Relaxed surfaces of Y2Mo4O15 (P21/c)

Miller indices refer to the conventional cell with roughly a = 6.8 Å, b = 9.6 Å, c = 10.5 Å, beta = 105.6°. A slab's termination, or an adsorbate's site, needn't be the most stable one. Unless it was free, the lattice is the bulk crystal's, which may come from another functional.

A (100) slab with OH added as an adsorbate (1 H, 16 Mo, 61 O and 8 Y atoms, net moment 1 μB), relaxed in r2SCAN with the first 43 atoms held:
86
Lattice="9.6053 0 0 0 10.588 0 0 0 28.4541" pbc="T T F"
O 0.624 0.554 6.03
O 4.33 7.19 6.044
O 3.041 1.614 6.933
O 1.76 6.685 7.028
O 2.741 9.393 6.966
Mo 1.775 0.42 7.247
Mo 3.259 7.602 7.272
O 6.223 3.377 7.923
O 8.411 8.778 7.94
O 8.184 5.481 8.012
O 6.27 0.222 8.074
Y 4.702 1.825 8.378
Y 0.108 7.01 8.455
O 0.961 0.786 8.793
O 4.026 7.13 8.808
O 3.337 3.587 8.881
Mo 7.301 4.294 8.974
Mo 7.263 9.65 8.974
O 1.649 8.524 9.242
O 3.582 0.092 9.407
O 1.173 5.358 9.539
O 8.45 3.185 9.725
O 6.218 8.489 9.764
Mo 2.4 4.285 10.18
O 6.377 5.187 10.191
O 8.133 10.518 10.237
Mo 2.546 9.584 10.337
O 5.277 2.18 10.526
O 9.021 7.419 10.57
Y 9.481 1.561 10.924
Y 5.071 6.92 10.917
O 1.619 2.976 11.064
O 3.527 5.205 11.227
O 3.548 8.561 11.331
O 1.402 10.437 11.407
O 7.478 2.021 12.105
Mo 5.741 2.02 12.21
O 6.928 7.329 12.279
Mo 8.673 7.282 12.276
O 5.061 0.484 12.691
O 9.319 5.731 12.72
O 4.848 3.519 12.939
O 0.045 8.732 12.985
O 0.239 1.161 13.253
O 4.568 6.489 13.251
O 2.198 4.91 13.741
Mo 3.942 4.947 13.746
Mo 0.928 10.216 13.727
O 2.668 10.206 13.806
O 6.149 1.846 14.554
O 8.211 3.84 14.661
O 8.339 7.147 14.676
O 6.268 9.14 14.876
Y 4.605 0.078 14.977
Y 0.275 5.405 14.971
O 4.372 4.756 15.433
O 0.487 10.01 15.409
Mo 7.376 2.627 15.587
O 3.259 1.77 15.661
O 1.684 7.019 15.717
Mo 7.152 7.918 15.778
O 1.138 3.656 16.089
O 8.494 1.447 16.217
O 3.642 9.059 16.246
O 6.039 6.732 16.421
Mo 2.287 2.596 16.885
O 5.612 0.643 17.044
O 6.626 3.48 16.983
O 8.879 5.661 17.015
Mo 2.547 7.896 16.987
O 7.966 8.754 17.105
Y 9.451 10.389 17.54
Y 5.021 5.064 17.631
O 1.414 1.37 17.821
O 3.328 3.581 17.911
O 3.485 6.711 17.913
O 1.388 8.798 17.977
Mo 6.137 1.101 18.664
Mo 8.473 5.375 18.719
O 7.886 0.777 18.866
O 5.772 2.901 19.017
O 6.734 5.625 18.955
H 8.636 2.84 19.103
O 9.075 3.688 19.265
O 9.317 6.496 19.651
O 5.253 0.241 19.824

A (100) slab with OH added as an adsorbate (1 H, 16 Mo, 61 O and 8 Y atoms, net moment 1 μB), relaxed in r2SCAN with the first 43 atoms held:
86
Lattice="9.6053 0 0 0 10.588 0 0 0 28.4541" pbc="T T F"
O 0.624 0.554 6.03
O 4.33 7.19 6.044
O 3.041 1.614 6.933
O 1.76 6.685 7.028
O 2.741 9.393 6.966
Mo 1.775 0.42 7.247
Mo 3.259 7.602 7.272
O 6.223 3.377 7.923
O 8.411 8.778 7.94
O 8.184 5.481 8.012
O 6.27 0.222 8.074
Y 4.702 1.825 8.378
Y 0.108 7.01 8.455
O 0.961 0.786 8.793
O 4.026 7.13 8.808
O 3.337 3.587 8.881
Mo 7.301 4.294 8.974
Mo 7.263 9.65 8.974
O 1.649 8.524 9.242
O 3.582 0.092 9.407
O 1.173 5.358 9.539
O 8.45 3.185 9.725
O 6.218 8.489 9.764
Mo 2.4 4.285 10.18
O 6.377 5.187 10.191
O 8.133 10.518 10.237
Mo 2.546 9.584 10.337
O 5.277 2.18 10.526
O 9.021 7.419 10.57
Y 9.481 1.561 10.924
Y 5.071 6.92 10.917
O 1.619 2.976 11.064
O 3.527 5.205 11.227
O 3.548 8.561 11.331
O 1.402 10.437 11.407
O 7.478 2.021 12.105
Mo 5.741 2.02 12.21
O 6.928 7.329 12.279
Mo 8.673 7.282 12.276
O 5.061 0.484 12.691
O 9.319 5.731 12.72
O 4.848 3.519 12.939
O 0.045 8.732 12.985
O 0.254 1.166 13.246
O 4.522 6.517 13.209
O 2.138 4.922 13.681
Mo 3.884 4.965 13.656
Mo 0.94 10.221 13.728
O 2.68 10.216 13.814
O 6.158 1.865 14.513
O 8.366 3.717 14.591
O 8.338 7.066 14.713
O 6.409 9.28 14.862
Y 4.659 0.104 14.983
Y 0.279 5.353 15.022
O 4.274 4.811 15.354
O 0.498 10.048 15.414
O 3.36 1.825 15.551
Mo 7.365 2.661 15.555
O 1.591 7.078 15.736
Mo 7.209 7.989 15.757
O 1.385 3.754 16.197
O 3.626 9.106 16.231
O 8.392 1.47 16.334
O 5.996 6.907 16.407
O 6.593 3.71 16.763
Mo 2.505 2.594 16.885
Mo 2.488 7.975 16.97
O 8.13 8.719 17.05
O 5.699 0.895 17.137
O 8.862 5.242 17.183
Y 4.942 5.233 17.47
Y 9.478 10.489 17.555
O 1.625 1.329 17.754
O 3.653 3.441 17.945
O 3.395 6.778 17.905
O 1.379 8.874 18.007
O 9.053 2.695 18.666
Mo 8.101 4.607 18.652
Mo 6.365 1.148 18.766
O 6.573 5.495 18.884
O 7.769 0.098 18.998
O 6.995 2.885 19.268
H 9.369 2.605 19.58
O 5.177 0.722 19.881
O 9.054 5.11 19.943

A (100) slab (16 Mo, 60 O and 8 Y atoms), relaxed in r2SCAN with the first 43 atoms held:
84
Lattice="9.6053 0 0 0 10.588 0 0 0 28.4541" pbc="T T F"
O 0.624 0.554 6.03
O 4.33 7.19 6.044
O 3.041 1.614 6.933
O 1.76 6.685 7.028
O 2.741 9.393 6.966
Mo 1.775 0.42 7.247
Mo 3.259 7.602 7.272
O 6.223 3.377 7.923
O 8.411 8.778 7.94
O 8.184 5.481 8.012
O 6.27 0.222 8.074
Y 4.702 1.825 8.378
Y 0.108 7.01 8.455
O 0.961 0.786 8.793
O 4.026 7.13 8.808
O 3.337 3.587 8.881
Mo 7.301 4.294 8.974
Mo 7.263 9.65 8.974
O 1.649 8.524 9.242
O 3.582 0.092 9.407
O 1.173 5.358 9.539
O 8.45 3.185 9.725
O 6.218 8.489 9.764
Mo 2.4 4.285 10.18
O 6.377 5.187 10.191
O 8.133 10.518 10.237
Mo 2.546 9.584 10.337
O 5.277 2.18 10.526
O 9.021 7.419 10.57
Y 9.481 1.561 10.924
Y 5.071 6.92 10.917
O 1.619 2.976 11.064
O 3.527 5.205 11.227
O 3.548 8.561 11.331
O 1.402 10.437 11.407
O 7.478 2.021 12.105
Mo 5.741 2.02 12.21
O 6.928 7.329 12.279
Mo 8.673 7.282 12.276
O 5.061 0.484 12.691
O 9.319 5.731 12.72
O 4.848 3.519 12.939
O 0.045 8.732 12.985
O 0.259 1.178 13.235
O 4.517 6.521 13.205
O 2.127 4.923 13.648
Mo 3.872 4.969 13.649
Mo 0.94 10.23 13.715
O 2.677 10.229 13.819
O 6.202 1.815 14.517
O 8.345 3.693 14.6
O 8.329 7.048 14.694
O 6.421 9.272 14.868
Y 4.68 0.102 15.002
Y 0.269 5.332 15.007
O 4.223 4.829 15.354
O 0.477 10.067 15.399
Mo 7.348 2.662 15.59
O 3.327 1.728 15.693
O 1.577 7.063 15.736
Mo 7.205 7.962 15.749
O 1.409 3.759 16.161
O 3.65 9.064 16.2
O 5.981 6.886 16.39
O 8.388 1.563 16.51
O 6.454 3.716 16.696
Mo 2.455 2.599 16.953
Mo 2.502 7.955 16.952
O 8.145 8.659 17.046
O 5.772 0.886 17.132
O 8.826 5.141 17.113
Y 4.912 5.236 17.473
Y 9.507 10.421 17.548
O 1.463 1.441 17.855
O 3.385 6.768 17.913
O 3.601 3.474 17.986
O 1.425 8.873 18.004
Mo 6.596 1.261 18.67
Mo 8.074 4.661 18.653
O 6.56 5.553 18.904
O 7.843 0.048 18.991
O 7.598 2.858 18.952
O 5.448 1.156 19.893
O 9.144 5.091 19.877

A (100) slab (16 Mo, 60 O and 8 Y atoms), relaxed in HSE06+D4 with the first 43 atoms held:
84
Lattice="9.6053 0 0 0 10.588 0 0 0 28.4541" pbc="T T F"
O 0.624 0.554 6.03
O 4.33 7.19 6.044
O 3.041 1.614 6.933
O 1.76 6.685 7.028
O 2.741 9.393 6.966
Mo 1.775 0.42 7.247
Mo 3.259 7.602 7.272
O 6.223 3.377 7.923
O 8.411 8.778 7.94
O 8.184 5.481 8.012
O 6.27 0.222 8.074
Y 4.702 1.825 8.378
Y 0.108 7.01 8.455
O 0.961 0.786 8.793
O 4.026 7.13 8.808
O 3.337 3.587 8.881
Mo 7.301 4.294 8.974
Mo 7.263 9.65 8.974
O 1.649 8.524 9.242
O 3.582 0.092 9.407
O 1.173 5.358 9.539
O 8.45 3.185 9.725
O 6.218 8.489 9.764
Mo 2.4 4.285 10.18
O 6.377 5.187 10.191
O 8.133 10.518 10.237
Mo 2.546 9.584 10.337
O 5.277 2.18 10.526
O 9.021 7.419 10.57
Y 9.481 1.561 10.924
Y 5.071 6.92 10.917
O 1.619 2.976 11.064
O 3.527 5.205 11.227
O 3.548 8.561 11.331
O 1.402 10.437 11.407
O 7.478 2.021 12.105
Mo 5.741 2.02 12.21
O 6.928 7.329 12.279
Mo 8.673 7.282 12.276
O 5.061 0.484 12.691
O 9.319 5.731 12.72
O 4.848 3.519 12.939
O 0.045 8.732 12.985
O 0.255 1.169 13.208
O 4.521 6.51 13.179
O 2.145 4.934 13.624
Mo 3.875 4.974 13.62
Mo 0.935 10.236 13.685
O 2.655 10.242 13.799
O 6.208 1.806 14.495
O 8.348 3.684 14.558
O 8.328 7.044 14.678
O 6.412 9.254 14.836
Y 4.678 0.087 14.97
Y 0.27 5.316 14.975
O 4.227 4.85 15.309
O 0.466 10.087 15.351
Mo 7.352 2.666 15.538
O 3.347 1.716 15.668
O 1.57 7.045 15.704
Mo 7.207 7.964 15.71
O 1.423 3.725 16.075
O 3.636 9.031 16.122
O 6.008 6.892 16.364
O 8.37 1.572 16.46
O 6.444 3.715 16.611
Mo 2.459 2.595 16.891
Mo 2.501 7.942 16.89
O 8.144 8.674 16.981
O 5.761 0.847 17.119
O 8.84 5.062 17.084
Y 4.919 5.236 17.412
Y 9.515 10.43 17.487
O 1.464 1.452 17.785
O 3.391 6.77 17.841
O 3.583 3.49 17.909
O 1.435 8.875 17.919
Mo 6.584 1.21 18.639
Mo 8.06 4.61 18.601
O 6.574 5.526 18.832
O 7.867 0.044 18.93
O 7.522 2.833 18.884
O 9.118 5.007 19.827
O 5.459 1.071 19.861
